Relaxed surfaces of LaCeCu2Ni (Cmcm)

Miller indices refer to the conventional cell with roughly a = 3.8 Å, b = 26.2 Å, c = 4.0 Å. A slab's termination, or an adsorbate's site, needn't be the most stable one. Unless it was free, the lattice is the bulk crystal's, which may come from another functional.

A (010) slab (2 Ce, 4 Cu, 2 La and 2 Ni atoms, net moment 0.9 μB), relaxed in PBEsol:
10
Lattice="3.7883 0 0 0 3.9666 0 0 0 26.3075" pbc="T T F"
Ce 0 2.975 7.802
Ni 1.894 0.992 8.399
Cu 1.894 2.975 9.957
La 0 0.992 11.198
Cu 1.894 2.975 12.465
Cu 1.894 0.992 13.842
La 0 2.975 15.109
Cu 1.894 0.992 16.351
Ni 1.894 2.975 17.908
Ce 0 0.992 18.505

A (131) slab (8 Ce, 16 Cu, 8 La and 8 Ni atoms, net moment 2.9 μB), relaxed in PBEsol with the first 20 atoms held:
40
Lattice="5.485 0 0 -1.5603 13.7545 0 0 0 24.508" pbc="T T F"
Ni 4.642 5.65 10.434
Cu 0.591 1.272 10.499
Ce 1.899 6.113 10.579
Cu 0.465 10.923 10.65
La 3.334 2.459 10.871
La 3.208 12.114 11.023
Cu 0.591 3.65 11.244
Ce -0.843 8.46 11.314
Cu 0.465 13.301 11.394
Ni 1.899 8.923 11.459
Ni 2.025 4.832 13.049
Cu 3.46 0.453 13.114
Ce 4.768 5.295 13.194
Cu 3.334 10.104 13.264
La 0.717 1.64 13.485
La 0.591 11.296 13.637
Cu 3.46 2.832 13.858
Ce 2.025 7.641 13.929
Cu 3.334 12.483 14.009
Ni -0.717 8.104 14.074
Cu 3.174 2.107 8.049
Ni 1.774 6.5 8.129
Ce 4.579 6.974 8.095
Cu 3.346 11.686 8.202
La 0.44 3.38 8.301
La 0.456 12.993 8.446
Cu 3.187 4.498 8.544
Cu 4.721 0.368 8.68
Ce 1.837 9.242 8.81
Ni -0.925 9.662 8.947
Ni 4.85 4.093 15.561
Ce 2.087 4.512 15.698
Cu -0.796 13.386 15.828
Cu 0.737 9.257 15.964
La 3.469 0.761 16.062
La 3.485 10.375 16.207
Cu 0.579 2.068 16.306
Ce -0.654 6.781 16.413
Ni 2.15 7.254 16.38
Cu 0.751 11.647 16.459

A (111) slab (8 Ce, 16 Cu, 8 La and 8 Ni atoms, net moment 3.2 μB), relaxed in PBEsol with the first 15 atoms held:
40
Lattice="5.485 0 0 1.3082 13.1975 0 0 0 25.9644" pbc="T T F"
Ce 2.025 7.822 10.85
Ni 4.768 8.304 10.901
Cu 3.46 0.614 11.476
La 0.717 1.851 11.605
Cu 3.46 3.094 11.734
Cu 6.202 9.82 12.436
La 3.46 11.062 12.566
Cu 6.202 12.299 12.695
Ni 4.894 4.609 13.27
Ce 2.151 5.092 13.32
Ce 4.894 7.537 13.575
Ni 2.151 8.02 13.626
Cu 0.843 0.33 14.2
La 3.586 1.567 14.329
Cu 0.843 2.809 14.459
Ce 1.974 5.648 8.051
Ni 4.651 5.288 8.189
Ce 4.738 8.062 8.292
Ni 1.96 8.412 8.443
Cu 0.508 0.93 8.912
La 3.279 2.217 8.91
Cu 0.524 3.362 8.937
Cu 3.331 10.135 9.651
La 6.101 11.328 9.789
Cu 3.345 12.58 9.919
Ni 2.047 4.799 10.54
Ce 4.799 5.364 10.695
Cu 3.528 9.549 15.189
La 6.308 10.799 15.286
Cu 3.508 12.03 15.57
Ni 2.27 4.333 15.866
Ce 5.006 4.879 15.978
Ce 2.262 7.161 16.187
Ni 4.986 7.761 16.23
Cu 3.515 2.542 17.012
Cu 3.66 0.065 17.083
La 0.887 1.231 17.056
Cu 6.382 9.198 17.703
La 3.741 10.395 17.963
Cu 6.52 11.646 17.992

A (101) slab (16 Ce, 32 Cu, 16 La and 16 Ni atoms, net moment 6.2 μB), relaxed in PBEsol with the first 30 atoms held:
80
Lattice="5.485 0 0 0 26.2525 0 0 0 26.5984" pbc="T T F"
Cu 0.843 0.689 11.929
La 3.586 1.933 11.929
Cu 0.843 3.182 11.929
Cu 3.586 9.944 11.929
La 0.843 11.193 11.929
Cu 3.586 12.437 11.929
Ni 3.586 17.975 11.929
Ce 0.843 18.46 11.929
Ce 3.586 20.919 11.929
Ni 0.843 21.404 11.929
Ni 2.277 4.848 13.299
Ce 5.02 5.334 13.299
Ce 2.277 7.793 13.299
Ni 5.02 8.278 13.299
Cu 5.02 13.816 13.299
La 2.277 15.059 13.299
Cu 5.02 16.308 13.299
Cu 2.277 23.071 13.299
La 5.02 24.319 13.299
Cu 2.277 25.563 13.299
Cu 3.712 0.689 14.669
La 0.969 1.933 14.669
Cu 3.712 3.182 14.669
Cu 0.969 9.944 14.669
La 3.712 11.193 14.669
Cu 0.969 12.437 14.669
Ni 0.969 17.975 14.669
Ce 3.712 18.46 14.669
Ce 0.969 20.919 14.669
Ni 3.712 21.404 14.669
La 4.773 24.245 7.857
Cu 1.994 25.47 7.943
Cu 2.155 23.006 7.998
Cu 3.515 0.738 9.032
La 0.795 1.886 9.175
Cu 0.778 9.873 9.344
La 3.422 11.108 9.276
Cu 0.649 12.332 9.316
Ce 3.527 18.52 9.31
Ce 0.765 20.866 9.318
Ni 3.517 21.378 9.31
Cu 3.647 3.189 9.357
Ni 0.743 18.05 9.484
Cu 4.962 25.603 10.416
Cu 2.17 13.804 10.471
La 4.926 15.066 10.487
Cu 2.177 16.269 10.504
Cu 4.935 23.098 10.53
Ce 2.142 5.4 10.626
Ce 4.872 7.692 10.627
La 2.166 24.353 10.56
Ni 4.891 4.841 10.684
Ni 2.15 8.297 10.676
Ce 2.226 5.501 15.808
Ce 4.926 7.663 15.803
La 5.156 15.016 16.034
Cu 2.381 16.273 16.064
Cu 5.144 23.111 16.097
La 2.394 24.298 16.094
Cu 5.172 25.588 16.095
Ni 4.988 4.697 16.201
Ni 2.203 8.446 16.227
Cu 2.38 13.759 16.165
Ni 1.102 21.329 17.111
Cu 1.255 0.787 17.242
Ni 3.816 17.982 17.287
Ce 1.081 18.509 17.279
Ce 3.806 20.851 17.289
La 3.99 2.129 17.403
Cu 1.307 3.229 17.413
Cu 3.988 9.956 17.397
La 1.174 11.115 17.488
Cu 3.908 12.414 17.518
Ni 3.023 5.022 18.12
Ni 0.246 8.16 18.105
Ce 0.185 5.484 18.611
Ce 2.913 7.719 18.646
Cu 5.204 16.365 18.599
Cu 5.388 13.912 18.665
La 2.587 15.137 18.73
